Relaxed structures from a DFT study of these cases:
- the reaction OH* + EtOH → OEt* + H2O (EtOH = ethanol) on amorphous TiO2 with 4.1 OH per nm²
- the reaction EtOH → OEt* + H* (by O-H scission; EtOH = ethanol) on amorphous TiO2 with 4.1 OH per nm²
- ethanol adsorbed on amorphous TiO2 with 4.1 OH per nm²

They can include metastable forms and reference structures, such as a clean host or a free molecule. Learned potentials proposed many of the starting structures, and made any amorphous part.

A slab (C2H12O76Ti36), relaxed in r2SCAN+rVV10 with the first 47 atoms held:
126
Lattice="13 0 0 -6.5 11.2583 0 0 0 30" pbc="T T F"
O 7.145 3.862 6
O -3.152 5.491 6.403
O 4.19 3.112 6.476
O 3.922 0.177 6.751
Ti 8.773 4.061 6.781
O -2.293 8.465 6.923
O 9.6 2.466 7.042
Ti 5.65 3.967 7.07
Ti -2.344 6.75 7.476
Ti 3.905 1.723 7.724
O 5.365 5.664 7.66
Ti -2.189 10.043 7.885
O -0.652 6.258 7.987
Ti 9.406 1.253 8.396
O 8.118 4.448 8.43
O 4.618 8.38 8.356
O 4.009 11.092 8.418
O 5.609 2.754 8.466
O 7.615 0.843 8.588
O 2.293 1.978 8.579
O -0.467 9.516 8.633
O -3.709 9.711 8.83
Ti 5.281 6.845 9.042
O 4.681 0.531 9.054
O -3.212 6.684 9.059
O 7.301 7.459 9.077
O 1.489 4.777 9.332
O 6.505 10.214 9.358
Ti 4.756 9.804 9.48
Ti 6.247 1.338 9.596
Ti 8.244 5.801 9.605
Ti 0.102 5.889 9.558
Ti -5.104 9.102 9.731
O 9.808 2.031 9.946
O 3.756 6.204 9.909
Ti 1.299 1.832 10.098
Ti 0.307 9.35 10.187
O 2.165 9.78 10.227
O -0.526 1.768 10.281
O 6.402 5.481 10.282
O 0.693 7.411 10.531
Ti 2.87 4.807 10.566
O -1.097 5.112 10.661
O 4.293 3.589 10.766
O 5.373 8.192 10.752
O -0.17 11.157 10.923
O 1.778 0.325 10.963
O 6.785 2.572 11.069
Ti 10.991 1.42 11.199
O 8.89 5.037 11.155
O 1.809 3.082 11.345
O -1.382 8.983 11.279
O 4.378 10.718 11.28
Ti 5.807 4.26 11.443
O -4.398 8.752 11.43
Ti -2.46 4.948 11.826
Ti 2.66 10.129 11.966
O 10.697 3.057 12.131
O 1.97 5.528 12.095
O 8.766 0.714 12.163
Ti 1.519 7.302 12.284
Ti -2.844 8.579 12.319
O 4.696 5.596 12.362
Ti 5.089 7.512 12.371
O 3.123 8.14 12.362
O 0.92 9.347 12.419
O -2.452 6.768 12.511
Ti -0.756 10.435 12.618
Ti 2.146 0.094 12.738
Ti 7.462 1.851 12.676
O -2.695 10.606 12.73
O 6.814 7.014 12.978
O 11.908 1.188 13.079
Ti 1.881 3.391 13.216
O 6.329 3.894 13.316
O 6.25 0.755 13.457
O 5.459 9.004 13.463
O 2.162 1.651 13.608
O -5.561 10.349 13.63
O -2.216 4.755 13.767
O 0.464 6.831 13.83
Ti -1.44 2.996 13.854
O 0.268 3.706 13.933
H 0.214 5.894 13.909
Ti 7.339 8.399 13.994
O -1.156 9.175 14.003
Ti 5.321 10.81 13.956
O 8.391 2.621 14.104
O -3.764 8.186 14.052
O 3.483 10.537 14.117
O 3.256 4.044 14.221
Ti 4.789 4.955 14.187
Ti -2.941 6.425 14.406
O 4.408 6.706 14.642
H 7.1 0.387 14.965
O 8.521 5.613 15.005
Ti 7.496 4.149 15.055
Ti -0.32 8.177 15.209
O 1.423 8.832 15.222
O 10.798 2.445 15.353
O -1.648 6.844 15.528
O 7.863 0.363 15.571
O 5.88 4.669 15.683
O 6.779 8.144 15.69
O 5.818 11.172 15.676
Ti 9.081 1.861 15.779
Ti 2.629 10.008 15.818
Ti 5.071 7.572 16.115
H 6.398 10.537 16.118
O 4.038 8.993 16.425
O 8.18 3.194 16.523
H 10.889 0.404 16.697
O 9.917 0.43 16.809
O -0.579 8.842 16.955
H -1.348 8.528 17.439
H 5.371 5.66 17.496
O 5.024 6.557 17.608
H 0.766 9.419 17.593
O 1.684 9.808 17.67
H 2.96 7.652 18.737
H 3.232 10.13 18.93
C 2.245 9.673 18.984
H 1.328 7.771 19.429
C 2.321 8.225 19.409
H 1.633 10.266 19.67
H 2.741 8.158 20.415

A slab (C2H12O76Ti36), relaxed in r2SCAN+rVV10 with the first 47 atoms held:
126
Lattice="13 0 0 -6.5 11.2583 0 0 0 30" pbc="T T F"
O 7.145 3.862 6
O -3.152 5.491 6.403
O 4.19 3.112 6.476
O 3.922 0.177 6.751
Ti 8.773 4.061 6.781
O -2.293 8.465 6.923
O 9.6 2.466 7.042
Ti 5.65 3.967 7.07
Ti -2.344 6.75 7.476
Ti 3.905 1.723 7.724
O 5.365 5.664 7.66
Ti -2.189 10.043 7.885
O -0.652 6.258 7.987
Ti 9.406 1.253 8.396
O 8.118 4.448 8.43
O 4.618 8.38 8.356
O 4.009 11.092 8.418
O 5.609 2.754 8.466
O 7.615 0.843 8.588
O 2.293 1.978 8.579
O -0.467 9.516 8.633
O -3.709 9.711 8.83
Ti 5.281 6.845 9.042
O 4.681 0.531 9.054
O -3.212 6.684 9.059
O 7.301 7.459 9.077
O 1.489 4.777 9.332
O 6.505 10.214 9.358
Ti 4.756 9.804 9.48
Ti 6.247 1.338 9.596
Ti 8.244 5.801 9.605
Ti 0.102 5.889 9.558
Ti -5.104 9.102 9.731
O 9.808 2.031 9.946
O 3.756 6.204 9.909
Ti 1.299 1.832 10.098
Ti 0.307 9.35 10.187
O 2.165 9.78 10.227
O -0.526 1.768 10.281
O 6.402 5.481 10.282
O 0.693 7.411 10.531
Ti 2.87 4.807 10.566
O -1.097 5.112 10.661
O 4.293 3.589 10.766
O 5.373 8.192 10.752
O -0.17 11.157 10.923
O 1.778 0.325 10.963
O 6.784 2.57 11.069
Ti 10.991 1.421 11.199
O 8.889 5.036 11.155
O 1.809 3.082 11.345
O -1.384 8.984 11.275
O 4.377 10.718 11.282
Ti 5.808 4.258 11.442
O -4.395 8.754 11.429
Ti -2.461 4.948 11.826
Ti 2.657 10.132 11.967
O 10.697 3.057 12.131
O 1.97 5.528 12.095
O 8.763 0.716 12.164
Ti 1.518 7.301 12.285
Ti -2.841 8.579 12.322
O 4.699 5.594 12.364
Ti 5.087 7.51 12.37
O 3.122 8.139 12.363
O 0.918 9.348 12.419
O -2.452 6.767 12.512
Ti -0.757 10.437 12.614
Ti 2.144 0.093 12.738
Ti 7.459 1.855 12.681
O -2.695 10.611 12.729
O 6.812 7.015 12.977
O 11.907 1.188 13.08
Ti 1.879 3.391 13.216
O 6.333 3.888 13.315
O 6.25 0.754 13.46
O 5.453 9.001 13.465
O 2.155 1.65 13.609
O -5.564 10.346 13.627
O -2.221 4.753 13.769
O 0.464 6.829 13.83
Ti -1.44 2.996 13.855
O 0.266 3.71 13.932
H 0.217 5.89 13.91
Ti 7.337 8.399 13.994
O -1.166 9.162 13.987
Ti 5.316 10.808 13.953
O 8.393 2.616 14.11
O -3.768 8.184 14.053
O 3.479 10.537 14.117
O 3.257 4.039 14.218
Ti 4.792 4.949 14.188
Ti -2.943 6.424 14.407
O 4.409 6.699 14.648
H 7.099 0.389 14.973
O 8.517 5.614 15.007
Ti 7.5 4.145 15.059
Ti -0.328 8.179 15.204
O 1.414 8.834 15.219
O 10.801 2.444 15.355
O -1.65 6.843 15.53
O 7.86 0.363 15.58
O 5.88 4.656 15.683
O 6.774 8.149 15.691
O 5.815 11.162 15.674
Ti 9.085 1.859 15.786
Ti 2.622 10.009 15.817
Ti 5.068 7.573 16.117
H 6.398 10.527 16.111
O 4.019 8.984 16.43
O 8.187 3.196 16.528
H 10.892 0.399 16.696
O 9.92 0.426 16.809
O -0.599 8.871 16.936
H -1.375 8.577 17.42
H 5.383 5.655 17.486
O 5.032 6.55 17.604
H 0.748 9.453 17.579
O 1.67 9.827 17.678
H 2.706 7.44 18.468
C 2.256 9.494 18.947
H 3.29 9.833 18.893
C 2.17 8.011 19.225
H 1.13 7.679 19.253
H 1.743 10.079 19.715
H 2.62 7.789 20.195

A slab (C2H12O76Ti36), relaxed in r2SCAN+rVV10 with the first 47 atoms held:
126
Lattice="13 0 0 -6.5 11.2583 0 0 0 30" pbc="T T F"
O 7.145 3.862 6
O -3.152 5.491 6.403
O 4.19 3.112 6.476
O 3.922 0.177 6.751
Ti 8.773 4.061 6.781
O -2.293 8.465 6.923
O 9.6 2.466 7.042
Ti 5.65 3.967 7.07
Ti -2.344 6.75 7.476
Ti 3.905 1.723 7.724
O 5.365 5.664 7.66
Ti -2.189 10.043 7.885
O -0.652 6.258 7.987
Ti 9.406 1.253 8.396
O 8.118 4.448 8.43
O 4.618 8.38 8.356
O 4.009 11.092 8.418
O 5.609 2.754 8.466
O 7.615 0.843 8.588
O 2.293 1.978 8.579
O -0.467 9.516 8.633
O -3.709 9.711 8.83
Ti 5.281 6.845 9.042
O 4.681 0.531 9.054
O -3.212 6.684 9.059
O 7.301 7.459 9.077
O 1.489 4.777 9.332
O 6.505 10.214 9.358
Ti 4.756 9.804 9.48
Ti 6.247 1.338 9.596
Ti 8.244 5.801 9.605
Ti 0.102 5.889 9.558
Ti -5.104 9.102 9.731
O 9.808 2.031 9.946
O 3.756 6.204 9.909
Ti 1.299 1.832 10.098
Ti 0.307 9.35 10.187
O 2.165 9.78 10.227
O -0.526 1.768 10.281
O 6.402 5.481 10.282
O 0.693 7.411 10.531
Ti 2.87 4.807 10.566
O -1.097 5.112 10.661
O 4.293 3.589 10.766
O 5.373 8.192 10.752
O -0.17 11.157 10.923
O 1.778 0.325 10.963
O 6.783 2.575 11.066
Ti 10.989 1.425 11.2
O 8.899 5.044 11.156
O 1.81 3.075 11.344
O -1.372 8.985 11.314
O 4.39 10.723 11.277
Ti 5.809 4.261 11.447
O -4.407 8.736 11.426
Ti -2.454 4.948 11.834
Ti 2.664 10.138 11.96
O 10.687 3.056 12.149
O 1.957 5.505 12.112
O 8.766 0.718 12.159
Ti 1.516 7.304 12.298
Ti -2.864 8.572 12.32
O 4.693 5.587 12.374
Ti 5.092 7.503 12.37
O 3.129 8.122 12.362
O 0.939 9.347 12.434
O -2.439 6.77 12.52
Ti -0.748 10.414 12.644
Ti 2.153 0.101 12.724
Ti 7.45 1.853 12.678
O -2.71 10.59 12.744
O 6.823 6.985 12.972
O 11.933 1.204 13.074
Ti 1.876 3.438 13.205
O 6.35 3.89 13.313
O 6.242 0.769 13.452
O 5.472 8.955 13.498
O 2.166 1.664 13.607
O -5.576 10.353 13.595
O -2.183 4.759 13.777
Ti -1.446 2.995 13.875
O 0.486 6.909 13.858
Ti 5.42 10.813 13.924
O 0.278 3.673 13.967
H 0.213 5.982 13.955
Ti 7.326 8.357 14.01
O 3.496 10.495 14.019
O 8.385 2.593 14.133
O -3.752 8.195 14.053
O -1.1 9.264 14.077
O 3.255 4.031 14.232
Ti 4.792 4.953 14.205
Ti -2.913 6.434 14.421
O 4.4 6.683 14.679
H 7.088 0.356 15.015
O 8.548 5.598 14.997
Ti 7.507 4.146 15.056
Ti -0.33 8.261 15.345
H 4.242 1.227 15.43
H 1.85 1.282 15.42
O 10.784 2.436 15.375
O 1.438 8.835 15.399
O -1.624 6.854 15.537
O 7.867 0.327 15.597
Ti 2.727 10.037 15.641
O 5.833 11.156 15.608
O 5.889 4.641 15.685
O 6.798 8.025 15.685
H -3.618 10.401 15.712
Ti 9.07 1.861 15.8
H 0.265 0.165 15.925
Ti 5.063 7.581 16.142
O 1.672 0.769 16.228
C 4.104 0.778 16.418
O 4.016 9.011 16.422
O 8.183 3.193 16.541
C -3.659 11.207 16.456
H 4.966 0.142 16.629
O 9.856 0.343 16.808
H 10.828 0.308 16.85
O -0.782 8.985 16.955
H 4.065 1.578 17.159
H -3.812 10.753 17.435
H 5.387 5.668 17.534
H -1.514 8.631 17.467
O 5.014 6.557 17.616

A slab (C2H12O76Ti36), relaxed in r2SCAN+rVV10 with the first 47 atoms held:
126
Lattice="13 0 0 -6.5 11.2583 0 0 0 30" pbc="T T F"
O 7.145 3.862 6
O -3.152 5.491 6.403
O 4.19 3.112 6.476
O 3.922 0.177 6.751
Ti 8.773 4.061 6.781
O -2.293 8.465 6.923
O 9.6 2.466 7.042
Ti 5.65 3.967 7.07
Ti -2.344 6.75 7.476
Ti 3.905 1.723 7.724
O 5.365 5.664 7.66
Ti -2.189 10.043 7.885
O -0.652 6.258 7.987
Ti 9.406 1.253 8.396
O 8.118 4.448 8.43
O 4.618 8.38 8.356
O 4.009 11.092 8.418
O 5.609 2.754 8.466
O 7.615 0.843 8.588
O 2.293 1.978 8.579
O -0.467 9.516 8.633
O -3.709 9.711 8.83
Ti 5.281 6.845 9.042
O 4.681 0.531 9.054
O -3.212 6.684 9.059
O 7.301 7.459 9.077
O 1.489 4.777 9.332
O 6.505 10.214 9.358
Ti 4.756 9.804 9.48
Ti 6.247 1.338 9.596
Ti 8.244 5.801 9.605
Ti 0.102 5.889 9.558
Ti -5.104 9.102 9.731
O 9.808 2.031 9.946
O 3.756 6.204 9.909
Ti 1.299 1.832 10.098
Ti 0.307 9.35 10.187
O 2.165 9.78 10.227
O -0.526 1.768 10.281
O 6.402 5.481 10.282
O 0.693 7.411 10.531
Ti 2.87 4.807 10.566
O -1.097 5.112 10.661
O 4.293 3.589 10.766
O 5.373 8.192 10.752
O -0.17 11.157 10.923
O 1.778 0.325 10.963
O 6.784 2.572 11.067
Ti 10.992 1.419 11.199
O 8.891 5.036 11.155
O 1.81 3.082 11.344
O -1.383 8.984 11.275
O 4.376 10.717 11.281
Ti 5.807 4.261 11.443
O -4.394 8.754 11.429
Ti -2.46 4.947 11.827
Ti 2.657 10.131 11.967
O 10.701 3.057 12.13
O 1.971 5.527 12.096
O 8.764 0.714 12.161
Ti 1.519 7.3 12.284
Ti -2.841 8.578 12.321
O 4.699 5.595 12.367
Ti 5.089 7.514 12.372
O 3.123 8.139 12.367
O 0.92 9.349 12.422
O -2.45 6.767 12.513
Ti -0.758 10.438 12.614
Ti 2.143 0.092 12.739
Ti 7.459 1.852 12.674
O -2.695 10.609 12.729
O 6.814 7.019 12.976
O 11.903 1.185 13.082
Ti 1.882 3.392 13.215
O 6.337 3.891 13.314
O 6.249 0.756 13.457
O 5.453 9.005 13.466
O 2.159 1.651 13.606
O -5.563 10.349 13.631
O -2.219 4.752 13.77
O 0.463 6.836 13.828
Ti -1.436 2.995 13.854
O 0.268 3.708 13.93
H 0.223 5.897 13.913
Ti 7.339 8.403 13.995
O -1.161 9.164 13.986
Ti 5.309 10.808 13.965
O 8.399 2.619 14.098
O -3.764 8.184 14.053
O 3.472 10.542 14.128
O 3.259 4.04 14.22
Ti 4.793 4.95 14.192
Ti -2.941 6.423 14.408
O 4.417 6.695 14.658
H 7.1 0.388 14.969
O 8.519 5.612 15.006
Ti 7.5 4.144 15.052
Ti -0.334 8.184 15.209
O 1.415 8.821 15.259
O 10.808 2.439 15.355
O -1.647 6.843 15.534
O 7.86 0.365 15.577
O 5.884 4.645 15.685
O 6.784 8.146 15.689
O 5.814 11.171 15.683
Ti 9.088 1.857 15.765
Ti 2.628 10 15.839
Ti 5.079 7.568 16.128
H 6.374 10.521 16.127
O 4.052 8.999 16.415
O 8.189 3.184 16.519
H 10.881 0.39 16.713
O 9.908 0.425 16.816
O -0.64 8.91 16.924
H -1.397 8.583 17.417
H 5.41 5.653 17.497
H 0.719 9.449 17.542
O 5.068 6.551 17.616
O 1.66 9.76 17.684
H 7.511 1.074 18.379
C 1.797 10.404 18.962
H 2.829 10.743 19.019
H -0.204 11.213 19.008
C 7.328 0.295 19.119
H 1.639 9.641 19.729
H 7.435 0.735 20.112

A slab (C2H12O76Ti36), relaxed in r2SCAN+rVV10 with the first 47 atoms held:
126
Lattice="13 0 0 -6.5 11.2583 0 0 0 30" pbc="T T F"
O 7.145 3.862 6
O -3.152 5.491 6.403
O 4.19 3.112 6.476
O 3.922 0.177 6.751
Ti 8.773 4.061 6.781
O -2.293 8.465 6.923
O 9.6 2.466 7.042
Ti 5.65 3.967 7.07
Ti -2.344 6.75 7.476
Ti 3.905 1.723 7.724
O 5.365 5.664 7.66
Ti -2.189 10.043 7.885
O -0.652 6.258 7.987
Ti 9.406 1.253 8.396
O 8.118 4.448 8.43
O 4.618 8.38 8.356
O 4.009 11.092 8.418
O 5.609 2.754 8.466
O 7.615 0.843 8.588
O 2.293 1.978 8.579
O -0.467 9.516 8.633
O -3.709 9.711 8.83
Ti 5.281 6.845 9.042
O 4.681 0.531 9.054
O -3.212 6.684 9.059
O 7.301 7.459 9.077
O 1.489 4.777 9.332
O 6.505 10.214 9.358
Ti 4.756 9.804 9.48
Ti 6.247 1.338 9.596
Ti 8.244 5.801 9.605
Ti 0.102 5.889 9.558
Ti -5.104 9.102 9.731
O 9.808 2.031 9.946
O 3.756 6.204 9.909
Ti 1.299 1.832 10.098
Ti 0.307 9.35 10.187
O 2.165 9.78 10.227
O -0.526 1.768 10.281
O 6.402 5.481 10.282
O 0.693 7.411 10.531
Ti 2.87 4.807 10.566
O -1.097 5.112 10.661
O 4.293 3.589 10.766
O 5.373 8.192 10.752
O -0.17 11.157 10.923
O 1.778 0.325 10.963
O 6.781 2.571 11.071
Ti 10.989 1.425 11.201
O 8.897 5.04 11.155
O 1.81 3.076 11.343
O -1.381 8.989 11.287
O 4.389 10.723 11.279
Ti 5.809 4.26 11.447
O -4.388 8.757 11.428
Ti -2.456 4.951 11.833
Ti 2.665 10.132 11.959
O 10.689 3.056 12.146
O 1.956 5.505 12.111
O 8.765 0.719 12.158
Ti 1.511 7.3 12.299
Ti -2.843 8.579 12.333
O 4.69 5.584 12.373
Ti 5.088 7.501 12.369
O 3.123 8.125 12.361
O 0.933 9.35 12.433
O -2.447 6.769 12.521
Ti -0.75 10.423 12.628
Ti 2.144 0.095 12.723
Ti 7.454 1.849 12.681
O -2.706 10.619 12.735
O 6.818 6.988 12.969
O 11.925 1.202 13.079
Ti 1.868 3.435 13.203
O 6.344 3.888 13.316
O 6.251 0.753 13.463
O 5.457 8.953 13.501
O 2.142 1.661 13.604
O -5.587 10.349 13.598
O -2.204 4.755 13.778
Ti -1.452 2.997 13.875
O 0.488 6.9 13.858
Ti 5.407 10.808 13.925
O 0.268 3.683 13.962
H 0.23 5.969 13.967
Ti 7.318 8.357 14.014
O -1.163 9.184 13.987
O 3.48 10.492 14.021
O 8.383 2.593 14.134
O -3.768 8.188 14.061
O 3.25 4.023 14.228
Ti 4.785 4.947 14.204
Ti -2.928 6.432 14.422
O 4.391 6.677 14.675
H 7.08 0.372 15.02
O 8.532 5.599 15.001
Ti 7.498 4.144 15.06
Ti -0.378 8.269 15.316
H 1.81 1.299 15.412
H 4.202 1.318 15.443
O 10.783 2.436 15.378
O 1.382 8.865 15.398
O -1.635 6.843 15.541
O 7.856 0.341 15.608
Ti 2.7 10.041 15.64
O 5.816 11.141 15.614
O 5.878 4.632 15.687
O 6.78 8.027 15.688
H -3.604 10.455 15.719
Ti 9.069 1.864 15.805
H 0.244 0.163 15.928
Ti 5.045 7.582 16.138
O 1.643 0.792 16.227
C 4.071 0.866 16.431
O 3.977 8.999 16.416
C 2.83 0.003 16.462
O 8.181 3.197 16.544
H 4.949 0.254 16.648
O 9.85 0.339 16.806
H 10.822 0.297 16.838
O -0.892 9.063 16.874
H 4.006 1.665 17.17
H -1.653 8.739 17.363
H -3.816 10.804 17.441
H 5.375 5.667 17.525
O 4.995 6.553 17.608

A slab (C2H12O76Ti36), relaxed in r2SCAN+rVV10 with the first 47 atoms held:
126
Lattice="13 0 0 -6.5 11.2583 0 0 0 30" pbc="T T F"
O 7.145 3.862 6
O -3.152 5.491 6.403
O 4.19 3.112 6.476
O 3.922 0.177 6.751
Ti 8.773 4.061 6.781
O -2.293 8.465 6.923
O 9.6 2.466 7.042
Ti 5.65 3.967 7.07
Ti -2.344 6.75 7.476
Ti 3.905 1.723 7.724
O 5.365 5.664 7.66
Ti -2.189 10.043 7.885
O -0.652 6.258 7.987
Ti 9.406 1.253 8.396
O 8.118 4.448 8.43
O 4.618 8.38 8.356
O 4.009 11.092 8.418
O 5.609 2.754 8.466
O 7.615 0.843 8.588
O 2.293 1.978 8.579
O -0.467 9.516 8.633
O -3.709 9.711 8.83
Ti 5.281 6.845 9.042
O 4.681 0.531 9.054
O -3.212 6.684 9.059
O 7.301 7.459 9.077
O 1.489 4.777 9.332
O 6.505 10.214 9.358
Ti 4.756 9.804 9.48
Ti 6.247 1.338 9.596
Ti 8.244 5.801 9.605
Ti 0.102 5.889 9.558
Ti -5.104 9.102 9.731
O 9.808 2.031 9.946
O 3.756 6.204 9.909
Ti 1.299 1.832 10.098
Ti 0.307 9.35 10.187
O 2.165 9.78 10.227
O -0.526 1.768 10.281
O 6.402 5.481 10.282
O 0.693 7.411 10.531
Ti 2.87 4.807 10.566
O -1.097 5.112 10.661
O 4.293 3.589 10.766
O 5.373 8.192 10.752
O -0.17 11.157 10.923
O 1.778 0.325 10.963
O 6.78 2.568 11.076
Ti 10.988 1.425 11.197
O 8.903 5.038 11.154
O 1.808 3.078 11.344
O -1.384 8.977 11.258
O 4.388 10.725 11.279
Ti 5.808 4.258 11.445
O -4.385 8.751 11.431
Ti -2.453 4.952 11.838
Ti 2.661 10.126 11.961
O 10.702 3.057 12.147
O 1.962 5.512 12.101
O 8.764 0.721 12.161
Ti 1.504 7.292 12.3
Ti -2.819 8.58 12.324
O 4.687 5.586 12.37
Ti 5.065 7.498 12.358
O 3.123 8.128 12.362
O 0.931 9.357 12.43
O -2.447 6.764 12.531
Ti -0.749 10.43 12.62
Ti 2.149 0.095 12.725
Ti 7.454 1.844 12.686
O -2.696 10.628 12.696
O 6.801 6.991 12.984
O 11.907 1.185 13.089
Ti 1.871 3.401 13.215
O 6.34 3.895 13.317
O 6.249 0.746 13.473
O 5.444 8.977 13.462
O 2.157 1.651 13.595
O -5.601 10.343 13.582
O -2.228 4.746 13.796
O 0.493 6.906 13.846
Ti -1.46 3 13.884
O 0.257 3.674 13.949
O -1.194 9.141 13.921
Ti 5.392 10.797 13.905
H 0.254 5.974 13.978
Ti 7.329 8.377 13.978
O 3.462 10.479 14.02
O 8.38 2.6 14.134
O -3.778 8.194 14.067
O 3.255 4.03 14.225
Ti 4.788 4.946 14.199
Ti -2.927 6.437 14.432
O 4.414 6.691 14.672
H 7.072 0.364 15.019
O 8.519 5.623 15.02
Ti 7.5 4.155 15.062
H -3.153 10.68 15.199
Ti -0.418 8.325 15.337
O 10.784 2.397 15.38
O 1.382 8.856 15.43
O -1.641 6.865 15.547
O 7.855 0.337 15.598
Ti 2.69 10.034 15.647
O 5.779 11.1 15.649
O 5.878 4.639 15.689
O 6.771 8.193 15.696
Ti 9.059 1.861 15.807
H 1.919 0.114 16.01
H 3.796 1.726 15.994
Ti 5.057 7.585 16.136
H 6.195 10.359 16.118
C -3.551 11.033 16.159
O 3.993 8.994 16.43
O 8.183 3.204 16.542
C 3.806 0.892 16.699
O -0.984 9.252 16.736
O 9.815 0.338 16.833
H 4.837 0.559 16.834
H -4.126 9.245 16.768
H 10.785 0.324 16.885
H -1.924 9.42 17.004
O -3.537 9.937 17.097
H 5.407 5.667 17.526
O 5.068 6.569 17.614
H 3.425 1.244 17.658

A slab (C2H12O76Ti36), relaxed in r2SCAN+rVV10 with the first 47 atoms held:
126
Lattice="13 0 0 -6.5 11.2583 0 0 0 30" pbc="T T F"
O 7.145 3.862 6
O -3.152 5.491 6.403
O 4.19 3.112 6.476
O 3.922 0.177 6.751
Ti 8.773 4.061 6.781
O -2.293 8.465 6.923
O 9.6 2.466 7.042
Ti 5.65 3.967 7.07
Ti -2.344 6.75 7.476
Ti 3.905 1.723 7.724
O 5.365 5.664 7.66
Ti -2.189 10.043 7.885
O -0.652 6.258 7.987
Ti 9.406 1.253 8.396
O 8.118 4.448 8.43
O 4.618 8.38 8.356
O 4.009 11.092 8.418
O 5.609 2.754 8.466
O 7.615 0.843 8.588
O 2.293 1.978 8.579
O -0.467 9.516 8.633
O -3.709 9.711 8.83
Ti 5.281 6.845 9.042
O 4.681 0.531 9.054
O -3.212 6.684 9.059
O 7.301 7.459 9.077
O 1.489 4.777 9.332
O 6.505 10.214 9.358
Ti 4.756 9.804 9.48
Ti 6.247 1.338 9.596
Ti 8.244 5.801 9.605
Ti 0.102 5.889 9.558
Ti -5.104 9.102 9.731
O 9.808 2.031 9.946
O 3.756 6.204 9.909
Ti 1.299 1.832 10.098
Ti 0.307 9.35 10.187
O 2.165 9.78 10.227
O -0.526 1.768 10.281
O 6.402 5.481 10.282
O 0.693 7.411 10.531
Ti 2.87 4.807 10.566
O -1.097 5.112 10.661
O 4.293 3.589 10.766
O 5.373 8.192 10.752
O -0.17 11.157 10.923
O 1.778 0.325 10.963
O 6.785 2.571 11.068
Ti 10.991 1.421 11.199
O 8.89 5.037 11.155
O 1.809 3.081 11.346
O -1.383 8.984 11.28
O 4.378 10.718 11.281
Ti 5.808 4.259 11.442
O -4.398 8.751 11.429
Ti -2.46 4.948 11.827
Ti 2.658 10.132 11.968
O 10.698 3.057 12.132
O 1.97 5.528 12.095
O 8.765 0.716 12.164
Ti 1.519 7.301 12.284
Ti -2.845 8.579 12.32
O 4.699 5.595 12.363
Ti 5.088 7.511 12.371
O 3.123 8.138 12.362
O 0.92 9.347 12.42
O -2.452 6.768 12.512
Ti -0.757 10.434 12.619
Ti 2.145 0.094 12.738
Ti 7.46 1.854 12.679
O -2.696 10.607 12.73
O 6.814 7.015 12.979
O 11.908 1.188 13.081
Ti 1.88 3.391 13.216
O 6.332 3.89 13.315
O 6.25 0.755 13.458
O 5.455 9.002 13.465
O 2.157 1.65 13.609
O -5.565 10.347 13.624
O -2.219 4.754 13.769
O 0.463 6.83 13.829
Ti -1.44 2.997 13.856
O 0.267 3.71 13.932
H 0.217 5.892 13.908
Ti 7.338 8.4 13.994
O -1.156 9.175 14.002
Ti 5.318 10.809 13.954
O 8.394 2.618 14.107
O -3.765 8.187 14.053
O 3.478 10.532 14.115
O 3.257 4.042 14.218
Ti 4.791 4.951 14.188
Ti -2.943 6.425 14.407
O 4.409 6.702 14.645
H 7.101 0.389 14.967
O 8.518 5.615 15.006
Ti 7.499 4.147 15.057
Ti -0.322 8.177 15.209
O 1.42 8.828 15.225
O 10.8 2.444 15.355
O -1.649 6.843 15.529
O 7.862 0.362 15.574
O 5.88 4.66 15.683
O 6.776 8.153 15.691
O 5.814 11.158 15.675
Ti 9.083 1.859 15.784
Ti 2.625 10.008 15.817
Ti 5.069 7.573 16.115
H 6.367 10.499 16.117
O 4.031 8.99 16.429
O 8.184 3.195 16.525
H 10.891 0.402 16.699
O 9.919 0.427 16.81
O -0.587 8.851 16.949
H -1.361 8.55 17.433
H 5.377 5.654 17.485
O 5.03 6.551 17.603
H 0.76 9.437 17.587
O 1.677 9.823 17.675
H 2.87 7.555 18.608
H 3.256 10.003 18.927
C 2.249 9.589 18.971
H 1.247 7.711 19.315
C 2.261 8.118 19.315
H 1.674 10.168 19.699
H 2.681 7.974 20.312
